Relaxed structures: Fd-3m NdMg2(111) on P63/mmc Ru(0001)

3 cells of NdMg2(111) on 16 of Ru(0001), with [11-2] along [11-20]; the film is strained by +1.9% and +1.9% in the plane and −2.2% along its normal. The learned potential PET-MAD placed the film on the substrate, for up to three pairs of terminations. DFT then relaxed up to 6 Å on each side of the interface, with the rest of the substrate held and the rest of the film rigid, and the same atoms of each slab alone.

The interface (36 Mg, 18 Nd and 96 Ru atoms), relaxed in r2SCAN+rVV10:
150
Lattice="10.7966 0 0 -5.3983 9.3502 0 0 0 38.4" pbc="T T F"
Ru 0.001 1.557 6.501
Ru 2.7 1.557 6.501
Ru 5.399 1.557 6.501
Ru 8.098 1.557 6.501
Ru -1.349 3.895 6.501
Ru 1.35 3.895 6.501
Ru 4.05 3.895 6.501
Ru 6.749 3.895 6.501
Ru -2.698 6.232 6.501
Ru 0.001 6.232 6.501
Ru 2.7 6.232 6.501
Ru 5.399 6.232 6.501
Ru -4.048 8.57 6.501
Ru -1.349 8.57 6.501
Ru 1.35 8.57 6.501
Ru 4.05 8.57 6.501
Ru 1.35 0.779 8.553
Ru 4.049 0.779 8.553
Ru 6.748 0.779 8.553
Ru 9.447 0.779 8.553
Ru 0 3.117 8.553
Ru 2.699 3.117 8.553
Ru 5.398 3.117 8.553
Ru 8.098 3.117 8.553
Ru -1.349 5.455 8.553
Ru 1.35 5.455 8.553
Ru 4.049 5.455 8.553
Ru 6.748 5.455 8.553
Ru -2.699 7.792 8.553
Ru 0 7.792 8.553
Ru 2.699 7.792 8.553
Ru 5.399 7.792 8.553
Ru -0.001 1.557 10.704
Ru 2.698 1.557 10.704
Ru 5.398 1.557 10.704
Ru 8.097 1.557 10.704
Ru -1.35 3.895 10.704
Ru 1.349 3.895 10.704
Ru 4.048 3.895 10.704
Ru 6.747 3.895 10.704
Ru -2.7 6.232 10.704
Ru -0.001 6.232 10.704
Ru 2.698 6.232 10.704
Ru 5.398 6.232 10.704
Ru -4.049 8.57 10.704
Ru -1.35 8.57 10.704
Ru 1.349 8.57 10.704
Ru 4.048 8.57 10.704
Ru 6.739 0.793 12.849
Ru -0.024 3.111 12.828
Ru 2.702 3.11 12.822
Ru 5.395 3.118 12.847
Ru 8.082 3.115 12.847
Ru -1.375 5.454 12.823
Ru 1.338 5.459 12.822
Ru 4.056 5.452 12.829
Ru -0.011 7.815 12.828
Ru 2.692 7.813 12.823
Ru 1.341 0.779 12.861
Ru 4.039 0.789 12.855
Ru 9.434 0.783 12.853
Ru 6.739 5.455 12.854
Ru -2.715 7.799 12.864
Ru 5.391 7.798 12.862
Ru -1.353 3.898 14.931
Ru 1.347 3.858 14.875
Ru 4.047 3.902 14.933
Ru -0.038 6.256 14.874
Ru 2.726 6.253 14.874
Ru 1.344 8.574 14.931
Ru -0.014 1.549 14.98
Ru 2.7 1.557 14.973
Ru 5.399 1.557 14.992
Ru 8.092 1.567 14.988
Ru 6.742 3.89 14.989
Ru -2.71 6.23 14.974
Ru 5.407 6.232 14.979
Ru -4.054 8.575 15.03
Ru -1.355 8.582 14.975
Ru 4.044 8.574 14.976
Ru 1.342 5.455 16.826
Ru -0.006 3.144 17.008
Ru 2.663 3.178 17.011
Ru 4.018 5.45 17.014
Ru -1.292 5.456 17.011
Ru 2.658 7.739 17.008
Ru 0.015 7.783 17.014
Ru 6.732 0.686 17.069
Ru 4.048 0.78 17.102
Ru 9.435 0.787 17.104
Ru 1.347 0.877 17.087
Ru 5.317 3.169 17.057
Ru 8.179 3.165 17.064
Ru 6.737 5.447 17.104
Ru -2.636 7.749 17.084
Ru 5.314 7.75 17.09
Nd 6.747 2.35 19.343
Mg 3.213 2.22 19.409
Mg -2.388 5.459 19.411
Nd 1.34 5.456 19.355
Nd -4.045 8.572 19.353
Mg 3.21 8.678 19.409
Nd -0.425 2.359 19.703
Nd 4.898 5.458 19.708
Nd -0.441 8.53 19.706
Mg 7.667 0.738 22.121
Mg 2.278 0.812 22.138
Mg 4.901 2.329 22.124
Mg 2.274 3.852 22.085
Mg 7.664 3.931 22.131
Mg -0.501 5.448 22.09
Mg -3.131 6.964 22.133
Mg 2.269 7.051 22.092
Mg 4.9 8.571 22.13
Nd -0.442 2.349 23.809
Nd 4.94 5.457 23.83
Nd -0.442 8.564 23.829
Mg 6.741 2.327 24.549
Mg 1.342 5.444 24.549
Mg -4.056 8.561 24.549
Nd 3.145 2.32 25.205
Nd -2.254 5.437 25.205
Nd 3.144 8.554 25.205
Mg 0.446 0.763 26.999
Mg 5.842 0.762 26.989
Mg 8.538 2.319 26.994
Mg 0.444 3.879 26.989
Mg 5.844 3.88 26.999
Mg 3.14 5.436 26.994
Mg 0.445 6.997 26.999
Mg 5.842 6.996 26.989
Mg -2.258 8.553 26.994
Nd 3.137 2.325 28.922
Nd -2.261 5.441 28.922
Nd 3.137 8.558 28.922
Mg -0.459 2.322 29.462
Mg 4.94 5.439 29.462
Mg -0.459 8.555 29.462
Nd 6.735 2.316 30.128
Nd 1.337 5.432 30.128
Nd -4.061 8.549 30.128
Mg 4.035 0.751 31.9
Mg 9.445 0.767 31.898
Mg 1.33 2.321 31.901
Mg -1.363 3.868 31.9
Mg 4.047 3.884 31.898
Mg 6.728 5.438 31.901
Mg -1.351 7 31.898
Mg 4.035 6.985 31.9
Mg 1.33 8.555 31.901

The strained slab of Fd-3m NdMg2(111) alone (36 Mg and 18 Nd atoms), relaxed in r2SCAN+rVV10:
54
Lattice="10.7966 0 0 -5.3983 9.3502 0 0 0 25.92" pbc="T T F"
Nd 6.773 2.357 6.646
Nd 1.375 5.474 6.646
Nd -4.023 8.591 6.646
Mg 3.156 2.325 6.923
Mg -2.243 5.441 6.923
Mg 3.156 8.558 6.923
Nd -0.438 2.332 7.723
Nd 4.96 5.449 7.723
Nd -0.438 8.565 7.723
Mg 2.27 0.79 9.498
Mg 7.669 0.773 9.5
Mg 4.954 2.341 9.5
Mg 2.271 3.889 9.5
Mg 7.668 3.907 9.498
Mg -0.444 5.457 9.5
Mg -3.128 7.006 9.5
Mg 2.27 7.024 9.498
Mg 4.954 8.574 9.5
Nd -0.433 2.341 11.344
Nd 4.965 5.458 11.344
Nd -0.433 8.575 11.344
Mg 6.764 2.341 11.988
Mg 1.366 5.457 11.988
Mg -4.032 8.574 11.988
Nd 3.168 2.333 12.644
Nd -2.23 5.45 12.644
Nd 3.168 8.567 12.644
Mg 0.469 0.776 14.438
Mg 5.866 0.776 14.429
Mg 8.562 2.332 14.433
Mg 0.467 3.892 14.429
Mg 5.867 3.893 14.438
Mg 3.163 5.449 14.433
Mg 0.469 7.01 14.438
Mg 5.866 7.009 14.429
Mg -2.235 8.566 14.433
Nd 3.16 2.338 16.361
Nd -2.238 5.454 16.361
Nd 3.16 8.571 16.361
Mg -0.435 2.335 16.901
Mg 4.963 5.452 16.901
Mg -0.435 8.569 16.901
Nd 6.759 2.329 17.567
Nd 1.36 5.445 17.567
Nd -4.038 8.562 17.567
Mg 4.059 0.764 19.339
Mg 9.469 0.78 19.337
Mg 1.353 2.334 19.34
Mg -1.34 3.881 19.339
Mg 4.07 3.897 19.337
Mg 6.751 5.451 19.34
Mg -1.328 7.014 19.337
Mg 4.059 6.998 19.339
Mg 1.353 8.568 19.34

The interface (36 Mg, 18 Nd and 96 Ru atoms), relaxed in r2SCAN+rVV10:
150
Lattice="10.7966 0 0 -5.3983 9.3502 0 0 0 38.4" pbc="T T F"
Ru 0.001 1.557 6.575
Ru 2.7 1.557 6.575
Ru 5.399 1.557 6.575
Ru 8.098 1.557 6.575
Ru -1.349 3.895 6.575
Ru 1.35 3.895 6.575
Ru 4.05 3.895 6.575
Ru 6.749 3.895 6.575
Ru -2.698 6.232 6.575
Ru 0.001 6.232 6.575
Ru 2.7 6.232 6.575
Ru 5.399 6.232 6.575
Ru -4.048 8.57 6.575
Ru -1.349 8.57 6.575
Ru 1.35 8.57 6.575
Ru 4.05 8.57 6.575
Ru 1.35 0.779 8.627
Ru 4.049 0.779 8.627
Ru 6.748 0.779 8.627
Ru 9.447 0.779 8.627
Ru 0 3.117 8.627
Ru 2.699 3.117 8.627
Ru 5.398 3.117 8.627
Ru 8.098 3.117 8.627
Ru -1.349 5.455 8.627
Ru 1.35 5.455 8.627
Ru 4.049 5.455 8.627
Ru 6.748 5.455 8.627
Ru -2.699 7.792 8.627
Ru 0 7.792 8.627
Ru 2.699 7.792 8.627
Ru 5.399 7.792 8.627
Ru -0.001 1.557 10.779
Ru 2.698 1.557 10.779
Ru 5.398 1.557 10.779
Ru 8.097 1.557 10.779
Ru -1.35 3.895 10.779
Ru 1.349 3.895 10.779
Ru 4.048 3.895 10.779
Ru 6.747 3.895 10.779
Ru -2.7 6.232 10.779
Ru -0.001 6.232 10.779
Ru 2.698 6.232 10.779
Ru 5.398 6.232 10.779
Ru -4.049 8.57 10.779
Ru -1.35 8.57 10.779
Ru 1.349 8.57 10.779
Ru 4.048 8.57 10.779
Ru 1.342 0.776 12.909
Ru 4.039 0.78 12.923
Ru 6.736 0.779 12.914
Ru 9.43 0.785 12.913
Ru -0.006 3.124 12.911
Ru 2.689 3.121 12.914
Ru 5.39 3.119 12.915
Ru 8.086 3.121 12.915
Ru -1.358 5.462 12.919
Ru 1.335 5.463 12.913
Ru 4.036 5.458 12.92
Ru 6.737 5.46 12.919
Ru -2.704 7.797 12.915
Ru -0.012 7.795 12.932
Ru 2.686 7.796 12.924
Ru 5.39 7.798 12.915
Ru -0.001 1.56 15.015
Ru 2.679 1.563 15.032
Ru 5.408 1.554 15.041
Ru 8.069 1.557 15.023
Ru -1.351 3.882 15.025
Ru 1.353 3.917 15.016
Ru 4.048 3.881 15.021
Ru 6.752 3.909 15.025
Ru 2.677 6.229 15.043
Ru 5.377 6.239 15.024
Ru -2.704 6.251 15.038
Ru -4.042 8.555 15.027
Ru 4.057 8.581 15.029
Ru 0 6.226 15.064
Ru -1.365 8.572 15.062
Ru 1.349 8.581 15.059
Ru 1.29 0.705 17.069
Ru 4.022 0.872 17.081
Ru 9.409 0.871 17.062
Ru 0.076 3.122 17.056
Ru 2.667 3.13 17.12
Ru 5.485 3.115 17.078
Ru 8.071 3.084 17.128
Ru -1.421 5.385 17.071
Ru 3.982 5.378 17.066
Ru 6.715 5.56 17.075
Ru -0.01 7.782 17.115
Ru 2.775 7.797 17.079
Ru 5.413 7.779 17.135
Ru 6.709 0.747 17.177
Ru 1.336 5.497 17.184
Ru -2.666 7.797 17.185
Mg 1.758 1.714 19.374
Mg -1.014 3.061 19.372
Mg 4.325 3.218 19.363
Mg 7.144 4.518 19.364
Mg -0.808 6.261 19.386
Mg 4.554 6.277 19.38
Mg 1.675 7.7 19.387
Mg -0.885 9.199 19.371
Mg 4.583 9.275 19.36
Nd 7.142 1.496 20.326
Nd -3.595 7.76 20.366
Nd 1.769 4.664 20.75
Mg 3.589 1.538 21.697
Mg -1.825 4.676 21.708
Mg 3.57 7.795 21.712
Nd -0.04 1.534 22.383
Nd 5.393 4.66 22.384
Nd -0.028 7.78 22.4
Mg 5.374 1.544 24.116
Mg 2.68 3.105 24.122
Mg 8.077 3.104 24.112
Mg -0.024 4.661 24.116
Mg -2.718 6.221 24.122
Mg 2.678 6.221 24.112
Mg 5.374 7.777 24.116
Mg -2.72 9.337 24.112
Mg 2.68 9.338 24.122
Nd -0.021 1.544 25.903
Nd 5.377 4.661 25.903
Nd -0.021 7.777 25.903
Mg 7.176 1.552 26.559
Mg 1.777 4.669 26.559
Mg -3.621 7.786 26.559
Nd 3.579 1.545 27.215
Nd -1.819 4.662 27.215
Nd 3.579 7.779 27.215
Mg 8.984 1.545 29.045
Mg 3.586 4.661 29.045
Mg -1.812 7.778 29.045
Mg 0.884 3.1 29.05
Mg 6.28 3.109 29.057
Mg 0.882 6.226 29.057
Mg 6.282 6.217 29.05
Mg -4.517 9.343 29.057
Mg 0.884 9.334 29.05
Nd 3.58 1.545 30.858
Nd -1.818 4.662 30.858
Nd 3.58 7.778 30.858
Mg -0.021 1.547 31.645
Mg 5.378 4.664 31.645
Mg -0.021 7.781 31.645
Nd 7.184 1.541 31.957
Nd 1.786 4.657 31.957
Nd -3.612 7.774 31.957

The strained slab of Fd-3m NdMg2(111) alone (36 Mg and 18 Nd atoms), relaxed in r2SCAN+rVV10:
54
Lattice="10.7966 0 0 -5.3983 9.3502 0 0 0 25.92" pbc="T T F"
Mg 1.78 1.544 6.604
Mg -0.932 3.109 6.606
Mg 4.469 3.102 6.597
Mg 7.178 4.662 6.605
Mg -0.929 6.219 6.598
Mg 4.467 6.226 6.607
Mg 1.779 7.778 6.605
Mg -0.932 9.342 6.605
Mg 4.47 9.335 6.598
Nd 7.169 1.545 8.456
Nd 1.771 4.662 8.456
Nd -3.627 7.779 8.456
Mg 3.58 1.558 9.029
Mg -1.817 4.674 9.03
Mg 3.58 7.791 9.03
Nd -0.014 1.558 9.531
Nd 5.384 4.674 9.531
Nd -0.016 7.792 9.53
Mg 2.687 0.001 11.487
Mg 8.087 0.002 11.497
Mg 5.383 1.558 11.492
Mg 2.689 3.119 11.497
Mg 8.085 3.118 11.487
Mg -0.015 4.675 11.492
Mg -2.71 6.235 11.497
Mg 2.687 6.235 11.487
Mg 5.383 7.792 11.492
Nd -0.013 1.558 13.278
Nd 5.386 4.675 13.278
Nd -0.013 7.792 13.278
Mg 7.184 1.566 13.934
Mg 1.786 4.683 13.934
Mg -3.612 7.8 13.934
Nd 3.588 1.559 14.59
Nd -1.81 4.676 14.59
Nd 3.588 7.793 14.59
Mg 0.891 0.007 16.432
Mg 8.993 1.559 16.421
Mg 0.892 3.115 16.426
Mg 6.289 3.123 16.432
Mg 3.595 4.675 16.421
Mg 0.89 6.24 16.432
Mg 6.291 6.231 16.426
Mg -1.804 7.792 16.421
Mg 0.892 9.348 16.426
Nd 3.589 1.559 18.233
Nd -1.809 4.676 18.233
Nd 3.589 7.792 18.233
Mg -0.012 1.561 19.02
Mg 5.386 4.678 19.02
Mg -0.012 7.795 19.02
Nd 7.193 1.555 19.332
Nd 1.795 4.671 19.332
Nd -3.603 7.788 19.332
